Relaxed structures from a DFT study of atomic I adsorbed on N-terminated ε-TaN(10-11)

They can include metastable forms and reference structures, such as a clean host or a free molecule. Learned potentials proposed many of the starting structures, and made any amorphous part.

A slab (IN48Ta48), relaxed in rev-vdW-DF2 with the first 56 atoms held:
97
Lattice="10.7408 0 0 0 10.4199 0 0 0 25" pbc="T T F"
N 3.712 1.023 6
N 9.083 3.628 6
N 3.712 6.233 6
N 9.083 8.838 6
Ta 5.541 0 6.553
Ta 0.17 2.605 6.553
Ta 5.541 5.21 6.553
Ta 0.17 7.815 6.553
Ta 2.224 0 6.961
N 7.594 0.559 6.961
Ta 7.594 2.605 6.961
N 2.224 3.164 6.961
Ta 2.224 5.21 6.961
N 7.594 5.769 6.961
Ta 7.594 7.815 6.961
N 2.224 8.374 6.961
Ta 9.648 0 7.369
Ta 4.277 2.605 7.369
Ta 9.648 5.21 7.369
Ta 4.277 7.815 7.369
N 0.735 1.023 7.922
N 6.106 3.628 7.922
N 0.735 6.233 7.922
N 6.106 8.838 7.922
N 5.292 1.023 8.447
N 10.662 3.628 8.447
N 5.292 6.233 8.447
N 10.662 8.838 8.447
Ta 7.12 0 9
Ta 1.75 2.605 9
Ta 7.12 5.21 9
Ta 1.75 7.815 9
Ta 3.803 0 9.408
N 9.174 0.559 9.408
Ta 9.174 2.605 9.408
N 3.803 3.164 9.408
Ta 3.803 5.21 9.408
N 9.174 5.769 9.408
Ta 9.174 7.815 9.408
N 3.803 8.374 9.408
Ta 0.486 0 9.816
Ta 5.857 2.605 9.816
Ta 0.486 5.21 9.816
Ta 5.857 7.815 9.816
N 2.315 1.023 10.369
N 7.685 3.628 10.369
N 2.315 6.233 10.369
N 7.685 8.838 10.369
N 6.872 1.023 10.894
N 1.501 3.628 10.894
N 6.872 6.233 10.894
N 1.501 8.838 10.894
Ta 8.7 0 11.447
Ta 3.33 2.605 11.447
Ta 8.7 5.21 11.447
Ta 3.33 7.815 11.447
N 5.377 3.158 11.847
Ta 0.017 7.805 11.846
Ta 5.392 10.402 11.847
N 0.008 0.555 11.857
Ta 0.02 2.596 11.853
Ta 5.384 5.204 11.854
N 0.019 5.764 11.861
N 5.382 8.364 11.855
Ta 2.064 -0.001 12.269
Ta 7.432 2.605 12.269
Ta 2.072 5.207 12.275
Ta 7.437 7.81 12.262
N 3.906 1.016 12.79
N 9.27 3.627 12.795
N 3.896 6.247 12.792
N 9.274 8.837 12.793
N 8.414 0.997 13.34
N 8.416 6.212 13.326
N 3.04 8.816 13.327
N 3.064 3.585 13.381
Ta 10.351 0.024 13.937
Ta 4.997 2.598 13.902
Ta 10.351 5.237 13.937
Ta 4.974 7.823 13.929
N 1.643 0.589 14.33
Ta 1.474 2.595 14.317
N 7.005 3.199 14.326
Ta 6.868 5.211 14.256
N 1.613 5.828 14.29
Ta 1.489 7.825 14.267
N 7.003 8.393 14.317
Ta 6.869 10.401 14.263
Ta 3.743 0.002 14.586
Ta 9.098 2.642 14.596
Ta 3.718 5.231 14.643
Ta 9.096 7.849 14.594
N 5.379 0.973 15.146
N 10.695 3.614 15.17
N 5.382 6.175 15.152
N 10.735 8.801 15.158
I 3.019 3.534 16.803
